Relaxed surfaces of Ta4Ga2C (Pbam)

Miller indices refer to the conventional cell with roughly a = 7.3 Å, b = 10.0 Å, c = 3.1 Å. A slab's termination, or an adsorbate's site, needn't be the most stable one. Unless it was free, the lattice is the bulk crystal's, which may come from another functional.

A (130) slab with N added as an adsorbate (12 C, 24 Ga, 1 N and 48 Ta atoms), relaxed in RPBE with the first 44 atoms held:
85
Lattice="6.2115 0 0 0 24.1083 0 0 0 23.6986" pbc="T T F"
Ta 1.553 21.565 6.28
Ta 4.659 21.565 6.28
Ta 0 19.187 6.352
Ta 3.106 19.187 6.352
Ta 1.553 1.326 6.919
Ta 4.659 1.326 6.919
Ga 0 3.565 6.99
Ga 3.106 3.565 6.99
C 1.553 7.851 7.337
C 4.659 7.851 7.337
Ga 0 16.4 7.326
Ga 3.106 16.4 7.326
Ta 0 9.312 7.578
Ta 3.106 9.312 7.578
C 1.553 19.932 7.643
C 4.659 19.932 7.643
Ta 0 6.411 7.741
Ta 3.106 6.411 7.741
Ga 0 23.324 7.733
Ga 3.106 23.324 7.733
Ga 0 12.071 7.957
Ga 3.106 12.071 7.957
Ta 1.553 14.439 8.462
Ta 4.659 14.439 8.462
Ta 1.553 18.158 8.859
Ta 4.659 18.158 8.859
Ta 0 20.797 8.91
Ta 3.106 20.797 8.91
Ta 1.553 4.225 9.222
Ta 4.659 4.225 9.222
Ta 0 1.586 9.316
Ta 3.106 1.586 9.316
Ta 1.553 7.946 9.722
Ta 4.659 7.946 9.722
Ga 0 10.292 10.107
Ga 3.106 10.292 10.107
Ta 0 16.074 10.424
Ta 3.106 16.074 10.424
Ga 0 23.159 10.444
Ga 3.106 23.159 10.444
C 1.553 2.485 10.599
C 4.659 2.485 10.599
C 1.553 14.54 10.599
C 4.659 14.54 10.599
Ga 3.115 5.92 10.766
Ga 6.202 5.92 10.766
Ta 0.003 13.007 10.773
Ta 3.103 13.007 10.773
Ga 3.107 18.785 11.092
Ga 6.21 18.785 11.092
Ta 1.553 21.129 11.475
Ta 4.659 21.132 11.474
Ta 0.001 3.382 11.886
Ta 3.105 3.382 11.886
Ta 1.553 0.75 11.986
Ta 4.659 0.744 11.972
Ta 3.11 8.28 12.28
Ta 6.207 8.28 12.28
Ta 4.659 10.913 12.332
Ta 1.553 10.955 12.342
Ta 1.553 14.626 12.738
Ta 4.659 14.645 12.735
Ga 0.004 17.004 13.241
Ga 3.102 17.004 13.241
Ga 0.069 5.747 13.497
Ga 3.037 5.747 13.497
C 1.553 9.129 13.511
C 4.659 9.167 13.55
Ta 0.001 22.662 13.457
Ta 3.105 22.662 13.457
Ta 0 19.76 13.623
Ta 3.106 19.76 13.623
Ga 3.135 12.684 13.872
Ga 6.182 12.684 13.872
C 1.553 21.221 13.857
C 4.659 21.223 13.858
Ga 3.129 1.391 14.216
Ga 6.188 1.391 14.216
Ta 1.553 3.604 14.291
Ta 4.659 3.658 14.267
Ta 4.659 7.48 14.786
Ta 0.025 9.939 14.879
Ta 3.081 9.939 14.879
Ta 1.553 7.624 15.062
N 1.553 9.357 16.113

A (130) slab (12 C, 24 Ga and 48 Ta atoms), relaxed in RPBE with the first 44 atoms held:
84
Lattice="6.2115 0 0 0 24.1083 0 0 0 23.6986" pbc="T T F"
Ta 1.553 21.565 6.28
Ta 4.659 21.565 6.28
Ta 0 19.187 6.352
Ta 3.106 19.187 6.352
Ta 1.553 1.326 6.919
Ta 4.659 1.326 6.919
Ga 0 3.565 6.99
Ga 3.106 3.565 6.99
C 1.553 7.851 7.337
C 4.659 7.851 7.337
Ga 0 16.4 7.326
Ga 3.106 16.4 7.326
Ta 0 9.312 7.578
Ta 3.106 9.312 7.578
C 1.553 19.932 7.643
C 4.659 19.932 7.643
Ta 0 6.411 7.741
Ta 3.106 6.411 7.741
Ga 0 23.324 7.733
Ga 3.106 23.324 7.733
Ga 0 12.071 7.957
Ga 3.106 12.071 7.957
Ta 1.553 14.439 8.462
Ta 4.659 14.439 8.462
Ta 1.553 18.158 8.859
Ta 4.659 18.158 8.859
Ta 0 20.797 8.91
Ta 3.106 20.797 8.91
Ta 1.553 4.225 9.222
Ta 4.659 4.225 9.222
Ta 0 1.586 9.316
Ta 3.106 1.586 9.316
Ta 1.553 7.946 9.722
Ta 4.659 7.946 9.722
Ga 0 10.292 10.107
Ga 3.106 10.292 10.107
Ta 0 16.074 10.424
Ta 3.106 16.074 10.424
Ga 0 23.159 10.444
Ga 3.106 23.159 10.444
C 1.553 2.485 10.599
C 4.659 2.485 10.599
C 1.553 14.54 10.599
C 4.659 14.54 10.599
Ga 0 5.92 10.754
Ga 3.106 5.921 10.757
Ta 0 13.004 10.772
Ta 3.106 13.004 10.772
Ga 0 18.785 11.092
Ga 3.106 18.786 11.092
Ta 1.553 21.131 11.474
Ta 4.659 21.131 11.474
Ta 0 3.386 11.884
Ta 3.106 3.386 11.884
Ta 1.553 0.747 11.979
Ta 4.659 0.747 11.979
Ta 0 8.285 12.288
Ta 3.106 8.282 12.292
Ta 1.554 10.922 12.338
Ta 4.658 10.922 12.338
Ta 1.548 14.642 12.736
Ta 4.664 14.642 12.736
Ga 0 17.009 13.247
Ga 3.106 17.006 13.24
Ga 0 5.757 13.459
Ga 3.106 5.759 13.463
Ta 0 22.67 13.458
Ta 3.106 22.669 13.456
C 1.553 9.149 13.558
C 4.658 9.149 13.558
Ta 0 19.769 13.621
Ta 3.106 19.768 13.623
Ga 0 12.677 13.875
Ga 3.106 12.684 13.864
C 1.553 21.231 13.856
C 4.658 21.231 13.856
Ga 0 1.41 14.214
Ga 3.106 1.411 14.213
Ta 1.553 3.654 14.281
Ta 4.659 3.654 14.281
Ta 0 9.891 14.848
Ta 3.106 9.894 14.847
Ta 1.55 7.509 14.916
Ta 4.661 7.509 14.916

A (111) slab with O added as an adsorbate (8 C, 16 Ga, 1 O and 32 Ta atoms), relaxed in RPBE with the first 28 atoms held:
57
Lattice="7.9419 0 0 1.2145 10.4179 0 0 0 25.3428" pbc="T T F"
Ta 4.575 3.485 6.53
Ta 1.945 2.227 6.644
Ga 7.187 2.552 6.816
Ta 9.125 10.246 6.863
Ga 2.85 8.034 7.031
C 7.25 9.258 7.116
C 2.685 4.106 7.203
Ga 6.247 5.5 7.349
Ta 8.219 7.365 7.346
Ta 5.177 0.814 7.52
Ga 3.815 10.352 7.822
Ta 5.548 8.279 7.955
Ta 3.625 5.745 8.184
Ta 0.899 4.478 8.315
Ta 3.375 2.744 8.983
Ta 0.627 1.475 9.073
Ta 7.963 9.464 9.364
Ga 1.77 7.235 9.605
Ga 5.922 2.006 9.918
Ta 7.065 6.502 9.873
C 6.084 8.452 10.043
C 1.516 3.271 10.05
Ta 4.003 0.038 10.211
Ga 5.14 4.553 10.199
Ga 2.562 9.676 10.609
Ta 4.295 7.439 10.743
Ta 2.497 5.007 10.961
Ta 7.683 3.771 11.169
Ta 2.129 1.946 11.683
Ta 7.316 0.705 11.877
Ta 6.728 8.688 12.101
Ga 8.459 6.454 12.239
Ga 4.688 1.16 12.633
Ta 5.801 5.677 12.615
C 0.35 2.448 12.809
C 4.929 7.674 12.805
Ga 3.886 3.717 12.918
Ta 3.976 9.632 12.979
Ga 1.314 8.904 13.248
Ta 3.056 6.679 13.481
Ta 1.258 4.256 13.774
Ta 6.437 2.966 13.859
Ta 0.92 1.193 14.511
Ta 7.38 10.369 14.676
Ga 7.206 5.744 14.942
Ta 5.477 7.835 14.894
Ta 4.613 4.878 15.308
Ga 3.553 0.21 15.514
Ta 2.798 8.724 15.507
C 7.132 1.614 15.637
Ga 2.776 2.929 15.618
C 3.752 6.844 15.715
Ga 8.175 8.044 15.787
Ta 1.875 5.804 16.147
Ta 7.892 3.541 16.297
Ta 5.304 2.226 16.378
O 1.074 4.628 17.502

A (111) slab with O added as an adsorbate (8 C, 16 Ga, 1 O and 32 Ta atoms), relaxed in RPBE with the first 28 atoms held:
57
Lattice="7.9419 0 0 1.2145 10.4179 0 0 0 25.3428" pbc="T T F"
Ta 4.575 3.485 6.53
Ta 1.945 2.227 6.644
Ga 7.187 2.552 6.816
Ta 9.125 10.246 6.863
Ga 2.85 8.034 7.031
C 7.25 9.258 7.116
C 2.685 4.106 7.203
Ga 6.247 5.5 7.349
Ta 8.219 7.365 7.346
Ta 5.177 0.814 7.52
Ga 3.815 10.352 7.822
Ta 5.548 8.279 7.955
Ta 3.625 5.745 8.184
Ta 0.899 4.478 8.315
Ta 3.375 2.744 8.983
Ta 0.627 1.475 9.073
Ta 7.963 9.464 9.364
Ga 1.77 7.235 9.605
Ga 5.922 2.006 9.918
Ta 7.065 6.502 9.873
C 6.084 8.452 10.043
C 1.516 3.271 10.05
Ta 4.003 0.038 10.211
Ga 5.14 4.553 10.199
Ga 2.562 9.676 10.609
Ta 4.295 7.439 10.743
Ta 2.497 5.007 10.961
Ta 7.683 3.771 11.169
Ta 2.135 1.942 11.683
Ta 7.314 0.71 11.889
Ta 6.713 8.704 12.103
Ga 8.462 6.493 12.205
Ta 5.804 5.68 12.614
Ga 4.673 1.165 12.671
C 0.36 2.428 12.808
C 4.926 7.675 12.798
Ga 3.891 3.758 13.012
Ta 3.954 9.627 12.981
Ga 1.304 8.899 13.26
Ta 3.048 6.653 13.47
Ta 1.229 4.26 13.688
Ta 6.442 2.979 13.838
Ta 0.93 1.217 14.544
Ta 7.379 10.358 14.696
Ga 7.265 5.801 14.879
Ta 5.447 7.805 14.882
Ta 4.759 4.9 15.546
Ta 2.759 8.724 15.532
Ga 3.513 0.081 15.58
C 7.086 1.623 15.654
C 3.736 6.833 15.73
Ga 8.137 8.059 15.854
Ga 2.495 3.15 15.956
Ta 1.876 5.814 15.955
Ta 5.111 2.181 16.203
Ta 7.63 3.569 16.296
O 5.808 3.868 17.165

A (110) slab with O added as an adsorbate (8 C, 16 Ga, 1 O and 32 Ta atoms), relaxed in RPBE with the first 28 atoms held:
57
Lattice="6.2115 0 0 0 12.4012 0 0 0 26.1364" pbc="T T F"
Ga 0 9.643 6.161
Ga 3.106 9.643 6.161
Ga 0 7.102 6.958
Ga 3.106 7.102 6.958
Ta 1.553 11.436 7.608
Ta 4.659 11.436 7.608
Ga 0 1.312 7.685
Ga 3.106 1.312 7.685
Ta 0 4.22 8.101
Ta 3.106 4.22 8.101
Ta 0 9.081 8.989
Ta 3.106 9.081 8.989
Ta 1.553 6.479 9.216
Ta 4.659 6.479 9.216
C 1.553 4.308 9.554
C 4.659 4.308 9.554
C 1.553 10.509 9.554
C 4.659 10.509 9.554
Ta 1.553 2.124 9.889
Ta 4.659 2.124 9.889
Ta 0 11.914 10.147
Ta 3.106 11.914 10.147
Ta 0 4.444 11.073
Ta 3.106 4.444 11.073
Ga 0 7.242 11.391
Ga 3.106 7.242 11.391
Ta 1.553 9.523 11.532
Ta 4.659 9.523 11.532
Ga 0 1.568 12.106
Ga 3.106 1.572 12.114
Ga 0 11.361 12.921
Ga 3.106 11.353 12.918
Ta 1.544 3.406 13.522
Ta 4.668 3.406 13.522
Ga 0 5.695 13.635
Ga 3.105 5.69 13.64
Ta 0 8.471 13.933
Ta 3.105 8.466 13.938
Ta 0 0.994 14.847
Ta 3.106 0.982 14.854
Ta 1.555 10.796 15.154
Ta 4.656 10.796 15.154
C 1.542 2.407 15.437
C 4.67 2.406 15.436
C 1.554 8.614 15.437
C 4.657 8.614 15.437
Ta 1.54 6.421 15.828
Ta 4.671 6.421 15.828
Ta 3.106 3.828 16.01
Ta 0 3.817 16.189
Ta 0 8.697 16.886
Ta 3.106 8.694 16.894
Ta 1.573 1.516 17.346
Ta 4.638 1.516 17.346
Ga 0 11.646 17.292
Ga 3.106 11.608 17.326
O 0 2.685 17.991

A (110) slab with O added as an adsorbate (8 C, 16 Ga, 1 O and 32 Ta atoms), relaxed in RPBE with the first 28 atoms held:
57
Lattice="6.2115 0 0 0 12.4012 0 0 0 26.1364" pbc="T T F"
Ga 0 9.643 6.161
Ga 3.106 9.643 6.161
Ga 0 7.102 6.958
Ga 3.106 7.102 6.958
Ta 1.553 11.436 7.608
Ta 4.659 11.436 7.608
Ga 0 1.312 7.685
Ga 3.106 1.312 7.685
Ta 0 4.22 8.101
Ta 3.106 4.22 8.101
Ta 0 9.081 8.989
Ta 3.106 9.081 8.989
Ta 1.553 6.479 9.216
Ta 4.659 6.479 9.216
C 1.553 4.308 9.554
C 4.659 4.308 9.554
C 1.553 10.509 9.554
C 4.659 10.509 9.554
Ta 1.553 2.124 9.889
Ta 4.659 2.124 9.889
Ta 0 11.914 10.147
Ta 3.106 11.914 10.147
Ta 0 4.444 11.073
Ta 3.106 4.444 11.073
Ga 0 7.242 11.391
Ga 3.106 7.242 11.391
Ta 1.553 9.523 11.532
Ta 4.659 9.523 11.532
Ga 0.008 1.56 12.102
Ga 3.098 1.56 12.102
Ga 3.134 11.348 12.926
Ga 6.183 11.348 12.926
Ta 1.553 3.419 13.502
Ta 4.659 3.392 13.492
Ga 3.135 5.687 13.627
Ga 6.182 5.687 13.628
Ta 0 8.462 13.958
Ta 3.106 8.462 13.958
Ta 0.008 0.997 14.839
Ta 3.098 0.997 14.839
Ta 1.553 10.801 15.114
Ta 4.659 10.76 15.207
C 1.553 2.424 15.406
C 4.659 2.408 15.397
C 1.553 8.618 15.472
C 4.659 8.609 15.468
Ta 1.553 6.389 15.741
Ta 4.659 6.456 15.835
Ta 3.11 3.801 16.066
Ta 6.207 3.801 16.067
Ta 0.088 8.718 17.016
Ta 3.018 8.718 17.016
Ta 1.553 1.493 17.304
Ta 4.659 1.501 17.301
Ga 0.038 11.646 17.325
Ga 3.069 11.646 17.325
O 1.553 8.601 18.339

A (130) slab with O added as an adsorbate (12 C, 24 Ga, 1 O and 48 Ta atoms), relaxed in RPBE with the first 44 atoms held:
85
Lattice="6.2115 0 0 0 24.1083 0 0 0 23.6986" pbc="T T F"
Ta 1.553 21.565 6.28
Ta 4.659 21.565 6.28
Ta 0 19.187 6.352
Ta 3.106 19.187 6.352
Ta 1.553 1.326 6.919
Ta 4.659 1.326 6.919
Ga 0 3.565 6.99
Ga 3.106 3.565 6.99
C 1.553 7.851 7.337
C 4.659 7.851 7.337
Ga 0 16.4 7.326
Ga 3.106 16.4 7.326
Ta 0 9.312 7.578
Ta 3.106 9.312 7.578
C 1.553 19.932 7.643
C 4.659 19.932 7.643
Ta 0 6.411 7.741
Ta 3.106 6.411 7.741
Ga 0 23.324 7.733
Ga 3.106 23.324 7.733
Ga 0 12.071 7.957
Ga 3.106 12.071 7.957
Ta 1.553 14.439 8.462
Ta 4.659 14.439 8.462
Ta 1.553 18.158 8.859
Ta 4.659 18.158 8.859
Ta 0 20.797 8.91
Ta 3.106 20.797 8.91
Ta 1.553 4.225 9.222
Ta 4.659 4.225 9.222
Ta 0 1.586 9.316
Ta 3.106 1.586 9.316
Ta 1.553 7.946 9.722
Ta 4.659 7.946 9.722
Ga 0 10.292 10.107
Ga 3.106 10.292 10.107
Ta 0 16.074 10.424
Ta 3.106 16.074 10.424
Ga 0 23.159 10.444
Ga 3.106 23.159 10.444
C 1.553 2.485 10.599
C 4.659 2.485 10.599
C 1.553 14.54 10.599
C 4.659 14.54 10.599
Ga 3.113 5.918 10.76
Ga 6.205 5.918 10.76
Ta 0.002 13.007 10.772
Ta 3.104 13.007 10.772
Ga 3.107 18.786 11.092
Ga 6.21 18.786 11.092
Ta 1.553 21.13 11.475
Ta 4.659 21.132 11.474
Ta 0 3.385 11.885
Ta 3.106 3.385 11.885
Ta 1.553 0.749 11.984
Ta 4.659 0.745 11.973
Ta 3.118 8.277 12.275
Ta 6.199 8.277 12.275
Ta 1.553 10.928 12.337
Ta 4.659 10.916 12.338
Ta 1.553 14.635 12.737
Ta 4.659 14.64 12.736
Ga 0.003 17.005 13.242
Ga 3.102 17.005 13.242
Ga 0.079 5.749 13.484
Ga 3.027 5.749 13.484
C 1.553 9.136 13.528
C 4.659 9.162 13.548
Ta 0 22.664 13.455
Ta 3.106 22.664 13.455
Ta 0 19.763 13.622
Ta 3.106 19.763 13.622
Ga 3.122 12.682 13.867
Ga 6.195 12.682 13.867
C 1.553 21.224 13.858
C 4.659 21.224 13.858
Ga 3.124 1.404 14.212
Ga 6.193 1.404 14.212
Ta 1.553 3.622 14.302
Ta 4.659 3.668 14.263
Ta 4.659 7.47 14.796
Ta 0.009 9.922 14.869
Ta 3.097 9.922 14.869
Ta 1.553 7.606 14.993
O 1.553 9.443 16.158

A (130) slab with O added as an adsorbate (12 C, 24 Ga, 1 O and 48 Ta atoms), relaxed in RPBE with the first 44 atoms held:
85
Lattice="6.2115 0 0 0 24.1083 0 0 0 23.6986" pbc="T T F"
Ta 1.553 21.565 6.28
Ta 4.659 21.565 6.28
Ta 0 19.187 6.352
Ta 3.106 19.187 6.352
Ta 1.553 1.326 6.919
Ta 4.659 1.326 6.919
Ga 0 3.565 6.99
Ga 3.106 3.565 6.99
C 1.553 7.851 7.337
C 4.659 7.851 7.337
Ga 0 16.4 7.326
Ga 3.106 16.4 7.326
Ta 0 9.312 7.578
Ta 3.106 9.312 7.578
C 1.553 19.932 7.643
C 4.659 19.932 7.643
Ta 0 6.411 7.741
Ta 3.106 6.411 7.741
Ga 0 23.324 7.733
Ga 3.106 23.324 7.733
Ga 0 12.071 7.957
Ga 3.106 12.071 7.957
Ta 1.553 14.439 8.462
Ta 4.659 14.439 8.462
Ta 1.553 18.158 8.859
Ta 4.659 18.158 8.859
Ta 0 20.797 8.91
Ta 3.106 20.797 8.91
Ta 1.553 4.225 9.222
Ta 4.659 4.225 9.222
Ta 0 1.586 9.316
Ta 3.106 1.586 9.316
Ta 1.553 7.946 9.722
Ta 4.659 7.946 9.722
Ga 0 10.292 10.107
Ga 3.106 10.292 10.107
Ta 0 16.074 10.424
Ta 3.106 16.074 10.424
Ga 0 23.159 10.444
Ga 3.106 23.159 10.444
C 1.553 2.485 10.599
C 4.659 2.485 10.599
C 1.553 14.54 10.599
C 4.659 14.54 10.599
Ga 0 5.923 10.78
Ga 3.106 5.92 10.776
Ta 0 13.006 10.778
Ta 3.106 13.004 10.764
Ga 0 18.781 11.093
Ga 3.106 18.782 11.093
Ta 1.552 21.128 11.473
Ta 4.659 21.128 11.473
Ta 0 3.386 11.884
Ta 3.106 3.381 11.892
Ta 1.551 0.747 11.98
Ta 4.66 0.747 11.98
Ta 0 8.28 12.307
Ta 3.106 8.286 12.291
Ta 1.544 10.949 12.324
Ta 4.667 10.949 12.324
Ta 1.51 14.641 12.735
Ta 4.701 14.641 12.735
Ga 3.106 16.988 13.236
Ga 0 17.014 13.255
Ta 3.106 22.651 13.447
Ga 3.106 5.744 13.505
Ga 0 5.763 13.509
Ta 0 22.657 13.454
C 1.544 9.171 13.552
C 4.668 9.171 13.552
Ta 0 19.759 13.624
Ta 3.106 19.751 13.625
Ga 3.106 12.734 13.809
C 1.554 21.216 13.855
C 4.658 21.216 13.855
Ga 0 12.661 14.045
Ga 0 1.372 14.228
Ga 3.106 1.381 14.216
Ta 1.541 3.606 14.267
Ta 4.671 3.606 14.267
Ta 3.106 10.035 14.749
Ta 1.606 7.563 14.942
Ta 4.605 7.563 14.942
Ta 0 9.936 14.857
O 0 8.172 16.079

A (111) slab (8 C, 16 Ga and 32 Ta atoms), relaxed in r2SCAN:
56
Lattice="7.8473 0 0 1.2059 10.3041 0 0 0 25.2331" pbc="T T F"
Ta 4.556 3.467 7.796
Ta 1.946 2.199 7.872
Ga 7.125 2.496 8.049
Ta 1.191 10.135 8.081
C 2.655 4.063 8.441
Ga 2.816 7.981 8.357
C 7.184 9.153 8.354
Ga 6.159 5.474 8.608
Ta 8.138 7.272 8.576
Ta 5.131 0.813 8.754
Ga 3.794 10.257 9.057
Ta 5.483 8.192 9.174
Ta 3.568 5.696 9.42
Ta 0.859 4.416 9.52
Ta 3.336 2.707 10.198
Ta 0.611 1.447 10.286
Ta 7.874 9.357 10.58
Ga 1.726 7.152 10.832
Ga 5.847 1.976 11.135
Ta 6.971 6.415 11.091
C 6.004 8.354 11.248
C 1.485 3.234 11.256
Ta 3.949 0.043 11.43
Ga 5.059 4.491 11.401
Ga 2.529 9.571 11.816
Ta 4.227 7.354 11.939
Ta 2.453 4.953 12.161
Ta 7.571 3.729 12.365
Ta 2.094 1.912 12.868
Ta 7.212 0.688 13.072
Ta 6.644 8.591 13.294
Ga 8.341 6.373 13.418
Ga 4.606 1.149 13.832
Ta 5.716 5.598 13.803
C 0.333 2.407 13.977
C 4.867 7.59 13.985
Ga 3.818 3.664 14.098
Ta 3.9 9.529 14.142
Ga 1.297 8.793 14.401
Ta 2.997 6.588 14.653
Ta 1.206 4.194 14.947
Ta 6.329 2.933 15.035
Ta 0.959 1.224 15.713
Ta 7.303 10.248 15.813
Ta 5.388 7.753 16.059
Ga 7.077 5.687 16.176
Ta 4.534 4.828 16.479
Ga 3.506 0.167 16.626
Ta 2.733 8.673 16.658
C 7.01 1.577 16.792
C 3.687 6.792 16.879
Ga 8.055 7.963 16.876
Ga 2.54 3.145 17.184
Ta 1.832 5.81 17.152
Ta 5.109 2.173 17.437
Ta 7.719 3.441 17.361

A (110) slab (4 C, 8 Ga and 16 Ta atoms), relaxed in r2SCAN with the first 12 atoms held:
28
Lattice="3.0762 0 0 0 12.2589 0 0 0 26.0024" pbc="T T F"
C 1.538 4.251 10.758
C 1.538 10.381 10.758
Ta 1.538 2.083 11.096
Ta 0 11.776 11.349
Ta 0 4.387 12.267
Ga 0 7.144 12.566
Ta 1.538 9.395 12.718
Ga 0 1.538 13.285
Ga 0 11.216 14.065
Ta 1.538 3.359 14.632
Ga 0 5.61 14.784
Ta 0 8.367 15.083
Ga 0 9.511 7.436
Ga 0 7.033 8.214
Ta 1.538 11.301 8.821
Ga 0 1.278 8.947
Ta 0 4.164 9.318
Ta 0 8.966 10.198
Ta 1.538 6.405 10.422
Ta 0 0.966 15.98
Ta 1.538 10.672 16.272
C 1.538 2.377 16.526
C 1.538 8.511 16.575
Ta 1.538 6.337 16.956
Ta 0 3.754 17.204
Ta 0 8.606 18.015
Ta 1.538 1.458 18.416
Ga 0 11.481 18.409

A (130) slab (8 C, 16 Ga and 32 Ta atoms), relaxed in r2SCAN:
56
Lattice="3.0762 0 0 0 23.8163 0 0 0 26.6236" pbc="T T F"
Ta 0 18.971 7.614
Ta 1.538 21.366 7.565
Ta 1.538 1.264 8.146
Ga 0 3.468 8.26
C 1.538 7.747 8.605
Ga 0 16.254 8.65
Ta 0 9.193 8.835
C 1.538 19.707 8.88
Ta 0 6.324 9.005
Ga 0 23.046 9.038
Ga 0 11.919 9.197
Ta 1.538 14.242 9.62
Ta 0 20.552 10.14
Ta 1.538 17.982 10.154
Ta 1.538 4.174 10.423
Ta 0 1.565 10.549
Ta 1.538 7.858 10.997
Ga 0 10.139 11.311
Ta 0 15.852 11.607
Ga 0 22.847 11.691
C 1.538 2.484 11.806
C 1.538 14.338 11.76
Ta 0 12.814 11.938
Ga 0 5.824 11.974
Ga 0 18.56 12.359
Ta 1.538 20.823 12.696
Ta 0 3.318 13.081
Ta 1.538 0.745 13.153
Ta 0 8.133 13.543
Ta 1.538 10.706 13.471
Ta 1.538 14.444 13.927
Ga 0 16.707 14.264
Ga 0 5.627 14.649
Ta 0 22.454 14.686
C 1.538 8.967 14.818
Ga 0 12.42 14.933
C 1.538 20.93 14.864
Ta 0 19.415 15.017
Ga 0 1.312 15.313
Ta 1.538 3.594 15.627
Ta 0 9.886 16.074
Ta 1.538 7.277 16.2
Ta 0 14.715 16.483
Ta 1.538 17.286 16.469
Ta 1.538 21.025 17.004
Ga 0 23.349 17.427
Ta 0 5.127 17.619
Ga 0 12.222 17.586
C 1.538 15.561 17.743
Ta 0 2.258 17.788
C 1.538 3.704 18.019
Ga 0 19.013 17.974
Ga 0 7.983 18.364
Ta 1.538 10.187 18.478
Ta 0 16.296 19.009
Ta 1.538 13.901 19.059

A (201) slab (10 C, 20 Ga and 40 Ta atoms), relaxed in r2SCAN:
70
Lattice="9.4852 0 0 0 9.9078 0 0 0 26.03" pbc="T T F"
Ga 4.929 1.481 7.409
Ga 0.186 3.473 7.409
Ta 7.561 1.809 7.855
Ta 2.818 3.145 7.855
C 3.672 5.054 8.135
C 8.414 9.808 8.135
Ta 0.891 0.802 8.173
Ta 5.634 4.152 8.173
Ta 1.688 5.681 8.663
Ta 6.43 9.181 8.663
Ga 7.137 6.338 9.008
Ga 2.394 8.523 9.008
Ta 4.473 6.781 9.1
Ta 9.215 8.081 9.1
Ga 3.153 1.177 9.715
Ga 7.896 3.777 9.715
Ta 5.8 2.01 10.057
Ta 1.058 2.944 10.057
Ta 8.521 0.746 10.333
Ta 3.779 4.208 10.333
C 1.716 4.971 10.667
C 6.459 9.891 10.667
Ta 9.236 5.789 10.994
Ta 4.494 9.073 10.994
Ta 2.521 6.892 11.298
Ta 7.264 7.97 11.298
Ga 5.184 6.239 11.644
Ga 0.441 8.622 11.644
Ga 1.051 1.263 12.198
Ga 5.793 3.69 12.198
Ta 3.706 1.914 12.314
Ta 8.448 3.04 12.314
Ta 6.474 0.779 12.655
Ta 1.731 4.174 12.655
C 4.497 0 13.015
C 9.239 4.954 13.015
Ta 7.263 5.733 13.375
Ta 2.52 9.128 13.375
Ta 0.545 6.868 13.716
Ta 5.288 7.994 13.716
Ga 3.2 6.217 13.832
Ga 7.943 8.644 13.832
Ga 8.553 1.286 14.386
Ga 3.81 3.668 14.386
Ta 1.73 1.938 14.732
Ta 6.472 3.016 14.732
Ta 4.5 0.835 15.036
Ta 9.243 4.119 15.036
C 2.535 0.017 15.363
C 7.278 4.937 15.363
Ta 5.215 5.7 15.697
Ta 0.473 9.162 15.697
Ta 7.936 6.964 15.973
Ta 3.193 7.898 15.973
Ga 1.098 6.131 16.315
Ga 5.841 8.731 16.315
Ta 9.264 1.827 16.93
Ta 4.521 3.127 16.93
Ga 6.6 1.385 17.022
Ga 1.857 3.569 17.022
Ta 2.564 0.727 17.367
Ta 7.306 4.227 17.367
C 0.58 0.1 17.895
C 5.322 4.854 17.895
Ta 3.36 5.756 17.857
Ta 8.103 9.105 17.857
Ta 6.175 6.763 18.176
Ta 1.433 8.099 18.176
Ga 8.807 6.435 18.621
Ga 4.065 8.427 18.621

A (131) slab (10 C, 20 Ga and 40 Ta atoms), relaxed in r2SCAN:
70
Lattice="7.8473 0 0 3.6177 13.0478 0 0 0 26.402" pbc="T T F"
Ga 6.15 3.143 7.509
Ga 2.76 5.69 8.092
Ta 0.974 2.02 8.16
Ta 8.124 4.824 8.18
Ta 3.544 3.218 8.417
C 7.126 6.621 8.772
C 1.365 0.142 8.93
Ta 8.969 7.69 8.933
Ta 5.422 5.371 9.111
Ga 5.027 1.276 9.528
Ta 3.083 9.898 9.74
Ta 5.626 11.409 9.775
Ga 3.724 7.34 9.87
Ta 6.256 8.249 9.88
Ga 8.183 10.154 10.098
Ta 7.543 0.134 10.174
Ta 7.013 3.034 10.162
Ga 1.719 3.909 10.244
Ta 2.506 1.291 10.445
Ta 7.834 5.944 10.891
C 3.944 11.315 11.039
C 6.009 4.763 11.077
Ta 4.219 3.622 11.241
Ta 9.639 8.235 11.608
Ga 7.477 12.28 11.606
Ta 4.528 9.442 12.017
Ga 2.522 5.642 12.107
Ta 5.129 6.495 12.098
Ta 5.684 1.209 12.177
Ta 9.948 11.253 12.195
Ga 8.349 2.018 12.276
Ga 7.049 8.37 12.501
Ta 4.905 12.475 12.597
Ta 6.635 4.099 13.029
C 4.833 2.92 13.201
C 2.718 9.444 13.201
Ta 3.03 1.741 13.373
Ta 8.378 6.412 13.805
Ga 6.234 10.517 13.901
Ga 1.316 3.822 14.126
Ta 3.981 4.631 14.225
Ta 3.335 7.635 14.207
Ga 7.143 0.198 14.295
Ta 8.153 12.393 14.304
Ta 8.754 9.446 14.385
Ga 5.806 6.608 14.796
Ta 3.644 10.653 14.794
Ta 5.446 2.217 15.161
C 3.656 1.077 15.325
C 9.339 7.572 15.363
Ta 5.449 12.943 15.511
Ta 7.159 4.549 15.957
Ga 7.946 1.931 16.158
Ta 2.652 2.806 16.24
Ta 2.122 5.706 16.228
Ga 5.1 8.734 16.304
Ta 7.027 10.639 16.522
Ga 9.558 11.548 16.532
Ta 7.657 7.479 16.627
Ta 10.2 8.989 16.662
Ga 4.638 4.563 16.874
Ta 4.243 0.469 17.291
C 8.3 5.697 17.472
Ta 4.314 11.198 17.469
C 6.157 12.266 17.63
Ta 6.121 2.622 17.985
Ta 1.542 1.015 18.222
Ta 8.691 3.82 18.242
Ga 6.905 0.149 18.31
Ga 3.515 2.697 18.893
